Relaxed point defects in Cd5Zn7S4Se8 (P1)

Each is one defect in a periodic cell, named by the atoms that it adds and removes. Nearby atoms may have rearranged, and its site needn't be the most stable one. Unless it was free, the lattice is the bulk crystal's, which may come from another functional.

Cd in place of one S atom (Cd11S7Se16Zn14, charge -1, atomic moments summing to 0.5 μB), loosely relaxed in r2SCAN:
48
Lattice="0.0032 7.0691 6.6812 -0.011 -7.0722 6.6846 12.181 0.0123 -0.0072" pbc="T T T"
Cd 12.15 -0.06 0.14
Se 8.326 -0.079 2.321
Se 3.957 -0.028 2.567
S 0.017 0.142 2.691
Cd 6.143 1.406 3.159
Zn 4.048 -2.372 3.345
Zn 8.068 -2.325 3.262
Zn 10.192 1.192 3.338
Cd 12.145 -2.307 3.425
Zn 1.995 1.195 3.393
Cd 7.171 1.267 5.613
Se 8.313 -2.358 5.731
Se 3.881 4.656 5.701
Se 10.122 -5.811 5.754
Se 1.922 -5.744 5.765
Se 3.854 -2.357 5.762
Se 2.202 1.192 5.837
Se 9.955 1.247 5.778
Se 8.178 4.771 5.828
S 6.218 -5.996 5.983
S 12.136 -2.41 5.984
S 12.149 4.596 5.966
Cd 6.062 -3.551 6.524
Zn 1.931 3.483 6.609
Zn 10.157 3.538 6.602
Zn 1.909 -3.485 6.669
Zn 10.209 -3.544 6.673
Cd 12.158 0.044 6.708
Cd 4.702 0.13 6.711
Cd 5.95 3.395 6.778
Zn 7.12 -0.794 7.247
Se 2.093 -3.589 9.124
Se 10.024 -3.583 9.131
S 6.078 -3.175 9.097
Se 2.084 3.521 9.085
Se 10.044 3.496 9.092
Se 8.254 -0.061 9.283
Se 3.889 0.027 9.317
S 12.158 0.14 9.273
S 6.06 3.715 9.371
Zn 4.059 -2.328 9.935
Zn 1.9 1.242 9.998
Zn 10.233 1.225 9.982
Zn 8.07 -2.377 10.088
Cd 12.149 -2.301 10.088
Cd 6.1 1.254 10.122
Cd 4.021 0.012 13.31
Zn 8.207 0.001 13.259

Cd in place of one Se atom (Cd11S8Se15Zn14, charge +4), loosely relaxed in r2SCAN:
48
Lattice="0.0032 7.0691 6.6812 -0.011 -7.0722 6.6846 12.181 0.0123 -0.0072" pbc="T T T"
Se 8.166 -0.044 2.486
Se 3.742 -0.206 2.566
S 0.042 0.023 2.598
Zn 10.29 1.083 2.552
Cd 5.763 1.11 3.164
Zn 1.904 1.229 3.299
Zn 4.059 -2.489 3.4
Zn 8.071 -2.376 3.392
Cd 0.058 -2.397 3.486
Cd 8.192 2.382 4.301
Se 2.074 -5.76 5.723
Se 1.957 1.323 5.734
Se 3.948 4.543 5.734
Se 10.113 -5.845 5.812
Se 3.998 -2.427 5.818
Se 8.284 -2.311 5.829
S 6.439 1.235 5.813
Se 8.237 4.781 5.802
S 6.194 -5.981 6.003
S 12.167 -2.513 6.023
S 0.044 4.581 6.003
Cd 4.071 0.045 6.615
Cd 4.072 6.982 6.636
Zn 8.129 -6.932 6.654
Zn 1.995 -3.552 6.668
Zn 10.212 -3.556 6.654
Cd 0.139 7.027 6.698
Cd 6.133 -3.587 6.777
Zn 1.983 3.532 6.76
Zn 7.767 -0.275 6.853
Cd 6.041 3.603 6.918
Zn 10.263 4.139 6.944
Cd 0.397 -0.279 6.963
Se 2.152 -3.607 9.104
Se 8.246 0.109 9.136
Se 10.045 -3.572 9.235
Se 4.015 -0.074 9.235
Se 2.133 3.414 9.157
Se 10.042 3.514 9.21
S 6.153 -3.42 9.365
S 0.009 0.074 9.382
S 6.103 3.707 9.397
Zn 8.01 -2.084 9.946
Zn 4.092 -2.402 9.997
Zn 2.009 1.139 9.992
Zn 10.288 1.204 10.023
Cd 0.108 -2.36 10.166
Cd 6.056 1.291 10.166

Cd in place of one Se atom (Cd11S8Se15Zn14, charge -2), loosely relaxed in r2SCAN:
48
Lattice="0.0032 7.0691 6.6812 -0.011 -7.0722 6.6846 12.181 0.0123 -0.0072" pbc="T T T"
Zn 8.238 0.038 0.081
Se 3.955 -0.056 2.477
Se 8.301 -0.045 2.526
S 12.113 0.126 2.549
Zn 1.926 1.094 3.231
Zn 4.119 -2.362 3.289
Zn 10.21 1.241 3.316
Zn 8.164 -2.316 3.356
Cd 12.143 -2.295 3.376
Cd 6.092 1.057 3.601
Se 1.872 1.316 5.642
Se 3.951 4.564 5.614
Se 3.941 -2.4 5.738
Se 10.099 -5.79 5.765
Se 8.256 -2.214 5.824
Se 9.939 1.316 5.767
Se 8.198 4.827 5.824
S 12.171 -2.471 5.932
S 12.129 4.65 5.886
S 5.94 0.965 6.144
S 6.383 -5.81 6.24
Zn 1.978 -3.669 6.499
Zn 1.941 3.604 6.562
Zn 10.17 3.605 6.633
Cd 0.071 -7.061 6.679
Zn 10.19 -3.497 6.652
Cd 12.031 -0.013 6.678
Zn 7.989 0.097 6.708
Cd 6.064 3.426 6.742
Cd 6.119 -3.392 6.898
Cd 3.411 -0.201 7.284
Se 2.102 -3.749 8.975
Se 2.089 3.649 9.017
Se 10.074 -3.54 9.122
Se 10.052 3.457 9.108
Se 8.228 -0.028 9.158
S 12.135 0.132 9.222
S 6.18 3.842 9.285
S 6.263 -3.62 9.424
Zn 2.072 1.22 9.354
Zn 4.197 -2.558 9.666
Cd 4.248 -0.089 9.823
Cd 0.101 -2.331 9.999
Zn 8.098 -2.313 10.029
Zn 10.195 1.139 9.972
Cd 6.204 1.484 10.342
Se 2.044 1.203 12.125
Cd 4.193 0.007 13.142

Cd in place of one Se atom (Cd11S8Se15Zn14, charge -4), loosely relaxed in r2SCAN:
48
Lattice="0.0032 7.0691 6.6812 -0.011 -7.0722 6.6846 12.181 0.0123 -0.0072" pbc="T T T"
Zn 8.154 0.071 0.105
Cd 12.133 0.012 0.175
Se 3.819 -0.178 2.403
Se 8.383 -0.103 2.568
S 12.079 0.096 2.719
Cd 6.017 1.095 2.943
Zn 4.067 -2.372 3.332
Zn 1.952 1.022 3.3
Zn 8.094 -2.369 3.408
Cd 12.132 -2.305 3.563
Zn 10.203 1.201 3.566
S 6.568 1.277 5.574
Se 2.128 1.343 5.696
Se 3.977 -2.352 5.766
Se 8.321 4.861 5.826
Se 1.972 -5.762 5.936
Se 10.013 -5.725 5.899
Se 8.286 -2.237 5.877
Se 3.994 4.625 5.911
Se 10.394 1.188 5.999
S 0.021 -2.393 6.147
S 0.001 4.624 6.105
S 6.133 -6.007 6.541
Zn 8.276 0.135 6.649
Cd 6.112 -3.526 6.746
Cd 4.492 0.275 6.712
Zn 1.985 3.535 6.748
Zn 10.206 3.508 6.708
Zn 2.017 -3.495 6.774
Zn 10.225 -3.451 6.807
Cd 6.189 3.521 6.777
Cd 0.781 -0.18 7.349
Cd 3.235 -0.44 8.996
Se 7.993 -0.021 9.121
Se 2.067 -3.749 9.219
Se 2.009 3.491 9.22
Se 10.019 3.467 9.2
Se 10.046 -3.578 9.269
S 6.153 -3.443 9.342
Cd 5.444 1.165 9.265
S 6.129 3.745 9.347
S 11.797 0.142 9.625
Zn 8.05 -2.31 10.03
Zn 4.149 -2.496 10.113
Zn 9.833 1.184 10.104
Cd 0.063 -2.33 10.213
Zn 1.705 1.222 10.174
Cd 4.328 0.168 11.604

Cd in place of one Se atom (Cd11S8Se15Zn14, charge +1, atomic moments summing to 0.5 μB), relaxed in r2SCAN:
48
Lattice="0.0032 7.0691 6.6812 -0.011 -7.0722 6.6846 12.181 0.0123 -0.0072" pbc="T T T"
Cd 12.172 0.053 0.041
Se 8.199 -0.038 2.427
Se 3.927 -0.036 2.636
S 12.174 0.124 2.613
Zn 10.201 1.218 2.81
Zn 4.06 -2.391 3.325
Zn 8.07 -2.366 3.268
Zn 1.938 1.231 3.342
Cd 12.158 -2.348 3.381
Cd 6.093 1.269 3.401
Se 2.017 -5.779 5.724
Se 8.225 -2.339 5.734
Cd 9.927 1.431 5.697
Se 10.037 -5.779 5.757
Se 3.933 -2.407 5.763
Se 1.824 1.262 5.782
Se 3.94 4.57 5.75
Se 8.146 4.924 5.767
S 12.17 -2.527 5.923
S 6.145 -5.915 5.953
S 6.309 1.123 5.955
S 0.011 4.691 5.975
Zn 8.073 -6.937 6.622
Zn 1.961 -3.539 6.646
Zn 10.199 -3.497 6.624
Cd 4.033 0.075 6.623
Zn 10.15 3.889 6.625
Zn 1.923 3.53 6.66
Cd 4.064 7.019 6.684
Cd 6.078 -3.532 6.763
Zn 7.962 -0.226 6.792
Cd 11.954 -0.156 6.774
Cd 6.132 3.541 6.785
Se 2.105 -3.584 9.098
Se 10.035 -3.503 9.1
Se 2.113 3.484 9.1
Se 10.023 3.493 9.056
Se 8.216 -0.037 9.163
S 6.077 -3.376 9.308
Se 3.945 -0.049 9.261
S 12.154 0.136 9.305
S 6.076 3.698 9.315
Zn 4.064 -2.388 9.993
Zn 8.033 -2.341 10.006
Zn 1.947 1.19 9.962
Zn 10.208 1.195 9.975
Cd 0.027 -2.305 10.11
Cd 6.077 1.262 10.097

Cd in place of one Se atom (Cd11S8Se15Zn14, charge +3, atomic moments summing to 0.5 μB), relaxed in r2SCAN:
48
Lattice="0.0032 7.0691 6.6812 -0.011 -7.0722 6.6846 12.181 0.0123 -0.0072" pbc="T T T"
Cd 0.051 0.001 0.03
Se 8.189 -0.063 2.431
Se 3.88 -0.108 2.615
S 0.024 0.063 2.604
Zn 10.248 1.123 2.796
Zn 8.059 -2.371 3.308
Zn 1.939 1.217 3.273
Cd 5.979 1.225 3.266
Cd 0.033 -2.368 3.427
Zn 4.068 -2.431 3.363
Cd 8.81 2.06 5.066
Se 2.042 -5.77 5.733
Se 1.929 1.336 5.721
Se 3.923 4.595 5.714
Se 10.079 -5.813 5.76
Se 3.969 -2.418 5.788
Se 8.265 -2.307 5.763
Se 8.208 4.779 5.771
S 6.355 1.207 5.882
S 6.188 -5.967 5.963
S 12.158 -2.491 5.964
S 0.026 4.623 5.973
Zn 8.124 -6.924 6.642
Zn 1.972 -3.542 6.646
Zn 10.202 -3.529 6.636
Cd 4.05 0.055 6.614
Zn 1.966 3.555 6.725
Cd 4.074 7.019 6.679
Cd 6.115 -3.571 6.757
Cd 0.341 -0.253 6.927
Zn 7.744 -0.305 6.872
Cd 6.014 3.612 6.872
Zn 10.248 4.08 6.881
Se 2.122 -3.594 9.086
Se 10.042 -3.562 9.143
Se 2.13 3.458 9.131
Se 3.962 -0.059 9.237
Se 8.222 -0.021 9.165
Se 10.035 3.487 9.16
S 6.101 -3.395 9.309
S 12.173 0.111 9.347
S 6.088 3.681 9.362
Zn 8.039 -2.311 9.935
Zn 4.081 -2.4 9.956
Zn 1.98 1.179 9.993
Zn 10.221 1.171 9.976
Cd 0.05 -2.355 10.114
Cd 6.065 1.252 10.121

Cd in place of one Se atom (Cd11S8Se15Zn14, charge -1, atomic moments summing to 0.5 μB), loosely relaxed in r2SCAN:
48
Lattice="0.0032 7.0691 6.6812 -0.011 -7.0722 6.6846 12.181 0.0123 -0.0072" pbc="T T T"
Zn 8.217 0.043 0.059
Se 3.939 -0.056 2.548
Se 8.281 -0.065 2.502
S 12.124 0.125 2.503
Zn 1.899 1.152 3.197
Zn 10.208 1.215 3.29
Zn 4.117 -2.359 3.368
Zn 8.134 -2.34 3.352
Cd 12.124 -2.286 3.377
Cd 6.116 1.083 3.559
Se 1.748 1.379 5.602
Se 9.928 1.317 5.743
Se 10.086 -5.789 5.753
Se 3.954 -2.273 5.828
Se 8.258 -2.239 5.812
Se 3.966 4.518 5.806
Se 8.198 4.826 5.817
S 0.002 -2.501 5.935
S 12.124 4.687 5.889
S 5.989 1.003 6.117
S 6.33 -5.848 6.178
Zn 2.03 -3.627 6.473
Zn 10.201 -3.504 6.644
Zn 1.877 3.611 6.623
Zn 10.177 3.609 6.615
Cd 11.989 -0.051 6.666
Zn 8.022 0.056 6.691
Cd 6.112 -3.426 6.847
Cd 6.147 3.435 6.837
Cd 3.576 0.158 7.087
Se 2.146 -3.678 8.971
Se 10.074 -3.565 9.113
Se 8.286 -0.069 9.133
Se 10.042 3.468 9.088
Se 2.09 3.619 9.07
S 12.12 0.104 9.206
Zn 2.013 1.176 9.173
S 6.224 -3.576 9.397
S 6.143 3.743 9.374
Cd 4.167 -0.166 9.771
Zn 4.188 -2.68 10.021
Cd 0.089 -2.356 10.007
Zn 8.108 -2.346 10.033
Zn 10.212 1.172 9.969
Cd 6.279 1.312 10.289
Se 2.111 1.229 12.084
Cd 4.144 -0.003 13.243
Cd 0.097 0.053 13.303

Cd in place of one Se atom (Cd11S8Se15Zn14, charge -3, atomic moments summing to 0.5 μB), relaxed in r2SCAN:
48
Lattice="0.0032 7.0691 6.6812 -0.011 -7.0722 6.6846 12.181 0.0123 -0.0072" pbc="T T T"
Zn 8.166 0.082 0.107
Cd 12.136 0.009 0.171
Se 3.831 -0.174 2.401
Se 8.366 -0.095 2.57
S 12.094 0.089 2.712
Cd 6.013 1.14 2.948
Zn 4.085 -2.37 3.333
Zn 1.967 1.026 3.299
Zn 8.071 -2.371 3.398
Cd 12.156 -2.317 3.539
Zn 10.205 1.195 3.548
S 6.552 1.286 5.575
Se 2.141 1.347 5.697
Se 3.972 -2.321 5.775
Se 8.321 4.874 5.817
Se 2.006 -5.777 5.941
Se 10.034 -5.726 5.884
Se 8.281 -2.228 5.861
Se 10.399 1.194 5.978
Se 3.989 4.637 5.974
S 0.027 -2.409 6.123
S 0.009 4.625 6.101
S 6.147 -5.978 6.577
Zn 8.285 0.143 6.612
Zn 2.026 -3.491 6.739
Cd 6.111 -3.5 6.738
Cd 4.488 0.298 6.727
Zn 10.207 3.513 6.689
Zn 10.216 -3.446 6.786
Zn 1.965 3.521 6.769
Cd 6.219 3.522 6.786
Cd 0.707 -0.167 7.27
Cd 3.213 -0.404 9.023
Se 8.061 -0.028 9.096
Se 2.066 -3.714 9.205
Se 10.033 -3.587 9.247
Se 2.04 3.423 9.236
Se 10.024 3.495 9.185
S 6.082 -3.363 9.348
Cd 5.557 1.065 9.289
S 6.12 3.68 9.353
S 11.791 0.12 9.578
Zn 8.042 -2.312 10.03
Zn 9.859 1.226 10.099
Zn 4.068 -2.577 10.232
Cd 0.028 -2.346 10.217
Zn 1.588 1.196 10.233
Cd 4.377 0.144 11.654

Zn in place of one S atom (Cd10S7Se16Zn15, charge +2), relaxed in r2SCAN:
48
Lattice="0.0032 7.0691 6.6812 -0.011 -7.0722 6.6846 12.181 0.0123 -0.0072" pbc="T T T"
Cd 12.132 -0.012 0.077
Se 8.29 -0.094 2.439
S 12.167 0.129 2.616
Se 3.905 -0.081 2.654
Cd 6.11 1.219 2.841
Zn 4.078 -2.442 3.317
Zn 8.11 -2.38 3.289
Zn 1.907 1.23 3.286
Zn 10.217 1.198 3.26
Cd 0.006 -2.314 3.425
Se 1.956 -5.759 5.735
Se 10.046 -5.813 5.743
Se 1.932 1.346 5.729
Se 10.058 1.346 5.725
Se 3.951 -2.431 5.762
Se 8.25 -2.315 5.755
Se 3.926 4.593 5.751
Se 8.219 4.774 5.774
S 12.143 -2.432 5.968
S 12.142 4.645 5.963
S 6.203 -5.945 6.153
Zn 10.219 -3.55 6.647
Cd 3.922 0.016 6.63
Zn 1.911 -3.512 6.657
Zn 8.607 -0.196 6.731
Zn 1.898 3.582 6.684
Cd 6.089 3.594 6.748
Zn 10.195 3.617 6.686
Cd 3.994 7.046 6.68
Cd 6.122 -3.462 6.799
Cd 12.124 -0.015 6.75
Zn 6.314 0.971 7.398
Se 2.108 -3.572 9.098
Se 10.042 -3.576 9.105
Se 8.183 -0.038 9.147
Se 2.115 3.477 9.113
Se 10.063 3.495 9.119
Se 3.997 -0.035 9.31
S 12.153 0.12 9.289
S 6.111 3.647 9.337
S 6.086 -3.367 9.35
Zn 4.054 -2.413 9.999
Zn 8.102 -2.405 10.009
Zn 1.917 1.197 9.979
Zn 10.232 1.224 9.988
Cd 12.171 -2.314 10.098
Cd 6.063 1.293 10.36
Zn 8.18 -0.007 13.333

Zn in place of one S atom (Cd10S7Se16Zn15, charge +4), loosely relaxed in r2SCAN:
48
Lattice="0.0032 7.0691 6.6812 -0.011 -7.0722 6.6846 12.181 0.0123 -0.0072" pbc="T T T"
Se 8.326 -0.172 2.273
S 0.023 0.1 2.553
Se 3.974 -0.048 2.704
Cd 6.227 1.215 2.707
Zn 4.123 -2.375 3.24
Zn 8.192 -2.445 3.208
Zn 1.912 1.239 3.202
Zn 10.216 1.153 3.158
Cd 0.014 -2.316 3.38
Se 1.917 1.348 5.648
Se 9.981 1.337 5.607
Se 1.965 -5.824 5.689
Se 10.121 -5.774 5.658
Se 4.042 -2.526 5.736
Se 8.317 -2.31 5.653
Se 3.964 4.543 5.713
Se 8.372 4.807 5.68
S 0.018 -2.433 5.913
S 0.03 4.585 5.893
S 6.175 -5.95 5.981
Zn 1.895 -3.535 6.638
Zn 10.277 -3.531 6.583
Cd 12.048 0.015 6.618
Zn 10.28 3.55 6.616
Cd 3.613 -0.157 6.704
Zn 8.66 -0.237 6.714
Zn 1.938 3.552 6.657
Cd 12.029 6.943 6.733
Cd 6.331 -3.493 6.818
Cd 6.223 4.041 6.812
Cd 4.017 6.925 6.782
Se 2.185 -3.564 9.048
Se 10.079 -3.618 9.02
Se 10.135 3.452 9.032
Se 8.307 -0.095 9.07
Se 2.172 3.456 9.088
Se 4.161 -0.011 9.245
S 12.151 0.039 9.17
S 6.153 -3.38 9.329
S 6.155 3.483 9.292
Zn 6.35 1.153 9.358
Zn 8.171 -2.437 9.944
Zn 1.778 1.176 9.875
Zn 10.282 1.203 9.921
Zn 4.14 -2.451 9.972
Cd 0.013 -2.398 10.034
Cd 4.298 2.026 11.192
Zn 8.247 0.037 13.154

Zn in place of one S atom (Cd10S7Se16Zn15, charge -2), relaxed in r2SCAN:
48
Lattice="0.0032 7.0691 6.6812 -0.011 -7.0722 6.6846 12.181 0.0123 -0.0072" pbc="T T T"
Cd 12.174 -0.065 0.158
Se 8.359 -0.147 2.259
Se 3.95 0.015 2.556
S 0.002 0.129 2.714
Cd 6.217 1.359 3.192
Zn 8.1 -2.347 3.264
Zn 4.073 -2.295 3.405
Cd 12.148 -2.335 3.429
Zn 10.136 1.143 3.352
Zn 1.977 1.21 3.424
Zn 7.026 1.309 5.503
Se 10.124 -5.886 5.749
Se 8.385 -2.476 5.72
Se 3.808 4.71 5.711
Se 1.918 -5.682 5.766
Se 3.908 -2.167 5.828
Se 9.801 1.201 5.795
Se 8.047 4.669 5.823
Se 2.139 1.205 5.852
S 6.235 -5.956 5.983
S 12.143 -2.406 5.996
S 12.086 4.587 5.974
Cd 6.064 -3.476 6.538
Zn 1.887 3.487 6.604
Zn 10.077 3.515 6.585
Zn 10.267 -3.627 6.695
Zn 1.98 -3.399 6.653
Cd 12.085 0.09 6.674
Cd 5.731 3.176 6.821
Zn 7.517 -0.557 6.947
Cd 4.944 0.406 6.867
Se 2.08 -3.587 9.119
S 6.036 -3.225 9.089
Se 10.059 3.446 9.085
Se 2.118 3.533 9.104
Se 10.023 -3.616 9.154
Se 8.261 -0.115 9.271
Se 3.918 -0.004 9.346
S 0.001 0.117 9.272
S 6.063 3.75 9.429
Zn 4.055 -2.361 9.963
Zn 1.931 1.242 9.992
Zn 10.228 1.165 9.978
Zn 8.01 -2.435 10.073
Cd 12.15 -2.305 10.093
Cd 6.125 1.274 10.114
Zn 8.183 -0.086 13.21
Cd 4.03 0.059 13.291

Zn in place of one S atom (Cd10S7Se16Zn15, charge -4), loosely relaxed in r2SCAN:
48
Lattice="0.0032 7.0691 6.6812 -0.011 -7.0722 6.6846 12.181 0.0123 -0.0072" pbc="T T T"
Se 8.164 0.041 2.431
Se 3.976 0.028 2.614
S 12.148 0.059 2.625
Zn 10.165 1.15 3.231
Zn 4.053 -2.291 3.326
Zn 8.066 -2.243 3.309
Zn 1.939 1.13 3.292
Cd 12.156 -2.395 3.392
Cd 6.169 1.296 4.482
Se 3.835 -2.66 5.745
Se 1.937 1.248 5.737
Se 10.222 1.31 5.687
Se 8.397 4.982 5.733
S 6.221 -5.887 5.766
Se 1.903 -5.841 5.837
Se 10.085 -5.762 5.798
Se 8.312 -2.3 5.755
Se 3.977 4.648 5.833
S 12.158 -2.426 5.973
S 0.025 4.556 6.008
Zn 8.132 0.139 6.217
Cd 4.202 -0.095 6.353
Cd 6.357 3.464 6.615
Zn 10.168 3.566 6.64
Cd 4.136 -7.032 6.689
Zn 8.094 -6.922 6.679
Zn 1.851 -3.586 6.725
Zn 10.198 -3.49 6.652
Zn 2.022 3.489 6.661
Cd 6.143 -3.491 6.787
Cd 12.16 -0.018 6.825
Cd 12.074 6.966 6.774
Zn 6.203 1.061 7.091
Se 10.049 -3.595 9.109
Se 8.356 -0.129 9.069
Se 2.109 3.427 9.128
Se 10.01 3.468 9.11
Se 2.067 -3.619 9.161
S 6.083 -3.431 9.317
Se 3.772 -0.164 9.324
S 12.132 0.12 9.357
S 6.071 3.903 9.398
Cd 6.068 1.293 9.754
Zn 8.029 -2.333 9.973
Zn 10.122 1.134 10.032
Zn 4.117 -2.419 10.077
Cd 12.141 -2.332 10.131
Zn 1.931 1.122 10.082

Zn in place of one S atom (Cd10S7Se16Zn15, charge +3, atomic moments summing to 0.6 μB), relaxed in r2SCAN:
48
Lattice="0.0032 7.0691 6.6812 -0.011 -7.0722 6.6846 12.181 0.0123 -0.0072" pbc="T T T"
Cd 3.879 -0.205 0.205
Se 8.394 -0.157 2.386
S 0.018 0.106 2.537
Cd 6.189 1.179 2.573
Se 3.948 -0.126 2.8
Zn 4.15 -2.516 3.208
Zn 8.204 -2.438 3.192
Zn 1.917 1.217 3.193
Zn 10.252 1.191 3.2
Cd 0.036 -2.31 3.364
Se 9.983 1.341 5.643
Se 1.853 1.373 5.626
Se 3.922 4.572 5.647
Se 1.98 -5.839 5.655
Se 10.114 -5.766 5.659
Se 4.064 -2.607 5.692
Se 8.309 -2.318 5.658
Se 8.424 4.856 5.653
S 0.03 -2.435 5.905
S 0.019 4.602 5.884
S 6.198 -6.026 6.464
Zn 1.919 -3.563 6.603
Zn 10.283 -3.529 6.583
Cd 3.53 -0.243 6.564
Zn 10.279 3.563 6.626
Zn 8.628 -0.236 6.725
Cd 12.045 0.005 6.653
Zn 1.926 3.56 6.653
Cd 6.215 4.161 6.675
Cd 12.071 6.981 6.704
Cd 6.321 -3.441 6.88
Se 2.174 -3.592 9.019
Se 10.072 -3.59 9.022
Se 10.151 3.45 9.04
Se 4.093 -0.045 9.084
Se 8.203 -0.009 9.067
Se 2.145 3.443 9.061
S 6.203 3.604 9.116
S 12.168 0.06 9.194
Zn 6.211 1.279 9.333
S 6.153 -3.378 9.395
Zn 1.907 1.133 9.824
Zn 4.121 -2.405 9.89
Zn 8.161 -2.362 9.92
Zn 10.262 1.191 9.913
Cd 0.026 -2.384 10.02
Cd 4.534 1.855 11.343
Zn 8.308 0.028 13.284

Zn in place of one S atom (Cd10S7Se16Zn15, charge -1, atomic moments summing to 0.5 μB), loosely relaxed in r2SCAN:
48
Lattice="0.0032 7.0691 6.6812 -0.011 -7.0722 6.6846 12.181 0.0123 -0.0072" pbc="T T T"
Cd 12.167 -0.074 0.15
Se 8.262 -0.086 2.337
Se 3.958 0 2.599
S 12.167 0.159 2.706
Zn 8.058 -2.351 3.235
Zn 4.078 -2.356 3.333
Zn 10.126 1.16 3.343
Cd 6.136 1.421 3.266
Cd 12.144 -2.312 3.432
Zn 1.969 1.205 3.434
Zn 7.087 1.34 5.587
Se 8.325 -2.442 5.709
Se 3.844 4.67 5.71
Se 10.12 -5.842 5.775
Se 1.934 -5.731 5.753
Se 3.906 -2.3 5.765
Se 9.749 1.222 5.794
Se 8.153 4.778 5.822
Se 2.161 1.173 5.864
S 6.214 -5.974 5.974
S 12.141 -2.409 5.996
S 12.112 4.57 5.972
Cd 6.071 -3.53 6.586
Zn 1.902 3.46 6.611
Zn 10.106 3.525 6.609
Cd 4.029 -7.043 6.659
Zn 10.234 -3.577 6.689
Zn 1.948 -3.457 6.663
Cd 4.929 0.1 6.728
Cd 12.079 0.067 6.693
Cd 5.931 3.363 6.687
Zn 7.523 -0.572 7.04
Se 2.084 -3.59 9.122
Se 10.009 -3.601 9.15
S 6.051 -3.206 9.129
Se 2.094 3.531 9.096
Se 10.045 3.473 9.099
Se 8.265 -0.08 9.295
Se 3.923 0.015 9.258
S 12.168 0.137 9.269
S 6.057 3.695 9.309
Zn 4.045 -2.328 9.946
Zn 1.932 1.238 9.97
Zn 10.24 1.199 10.005
Zn 8.038 -2.396 10.08
Cd 12.143 -2.305 10.09
Cd 6.104 1.256 10.117
Zn 8.177 0.001 13.273

Zn in place of one S atom (Cd10S7Se16Zn15, charge -3, atomic moments summing to 0.6 μB), loosely relaxed in r2SCAN:
48
Lattice="0.0032 7.0691 6.6812 -0.011 -7.0722 6.6846 12.181 0.0123 -0.0072" pbc="T T T"
Cd 4.158 0.04 0.089
Se 8.254 -0.013 2.367
S 0.021 0.075 2.638
Se 4.075 0.063 2.725
Zn 10.213 1.182 3.207
Zn 8.078 -2.3 3.272
Cd 12.135 -2.367 3.402
Zn 4.049 -2.276 3.398
Zn 1.989 1.133 3.365
Cd 6.343 1.279 4.247
Se 10.093 -5.773 5.709
Se 8.296 -2.374 5.723
Se 10.215 1.3 5.664
Se 8.374 4.99 5.652
S 6.22 -5.904 5.81
Se 3.829 -2.641 5.807
Se 2.054 1.219 5.812
Se 1.916 -5.853 5.888
Zn 8.116 0.053 5.907
Se 3.982 4.639 5.9
S 12.16 -2.428 5.982
S 0.02 4.551 5.997
Zn 8.134 -6.927 6.622
Zn 10.217 -3.519 6.628
Zn 10.145 3.582 6.575
Cd 4.216 -0.193 6.734
Zn 2 3.482 6.698
Cd 6.361 3.515 6.704
Zn 1.841 -3.597 6.762
Cd 6.123 -3.525 6.811
Cd 0.004 -0.015 6.807
Cd 12.059 6.964 6.775
Zn 6.26 1.087 6.92
Se 8.174 -0.034 8.892
Se 10.019 -3.561 9.081
Se 10.017 3.479 9.051
Se 2.069 -3.616 9.207
Se 2.107 3.456 9.17
S 12.081 0.129 9.342
S 6.063 -3.455 9.361
S 6.043 3.866 9.426
Se 3.746 -0.141 9.487
Cd 5.999 1.313 9.826
Zn 7.997 -2.256 9.892
Zn 10.031 1.147 9.911
Zn 4.093 -2.444 10.147
Cd 12.122 -2.321 10.122
Zn 1.844 1.172 10.128

Zn in place of one Se atom (Cd10S8Se15Zn15, charge +4), relaxed in r2SCAN:
48
Lattice="0.0032 7.0691 6.6812 -0.011 -7.0722 6.6846 12.181 0.0123 -0.0072" pbc="T T T"
Cd 0.069 -0.022 0.033
Se 8.324 -0.171 2.384
Se 3.917 -0.17 2.614
S 0.06 0.026 2.605
Zn 10.29 1.123 2.715
Cd 6.138 0.976 3.149
Zn 1.968 1.158 3.273
Cd 0.083 -2.407 3.399
Zn 8.234 -2.387 3.419
Zn 4.05 -2.443 3.49
Zn 6.19 3.43 4.792
Se 2.092 -5.829 5.737
Se 1.923 1.29 5.711
Se 4.098 4.497 5.717
Se 8.208 4.708 5.742
Se 10.098 -5.832 5.76
Se 8.399 -2.204 5.843
S 0.048 -2.567 5.94
Se 3.981 -2.392 5.9
S 6.312 1.303 5.864
S 6.245 -6.015 6.03
S 0.075 4.587 5.995
Cd 6.225 -3.565 6.491
Cd 4.106 0.138 6.59
Zn 2.004 -3.609 6.67
Zn 10.292 -3.559 6.689
Zn 1.987 3.464 6.74
Cd 4.117 6.995 6.678
Zn 7.823 -0.128 6.807
Zn 10.268 3.995 6.844
Cd 0.406 -0.352 6.951
Cd 6.108 3.694 7.378
Se 2.151 -3.651 9.107
Se 10.153 -3.599 9.147
Se 8.281 -0.032 9.131
Se 2.21 3.416 9.136
Se 10.094 3.428 9.135
S 6.169 -3.459 9.229
Se 4.01 -0.05 9.228
S 0.042 0.06 9.36
S 6.167 3.65 9.745
Zn 4.073 -2.381 9.787
Zn 8.214 -2.343 9.825
Zn 2.005 1.145 10.004
Zn 10.282 1.137 9.993
Cd 0.107 -2.371 10.147
Cd 6.14 1.109 10.193
Zn 8.183 0.014 13.278
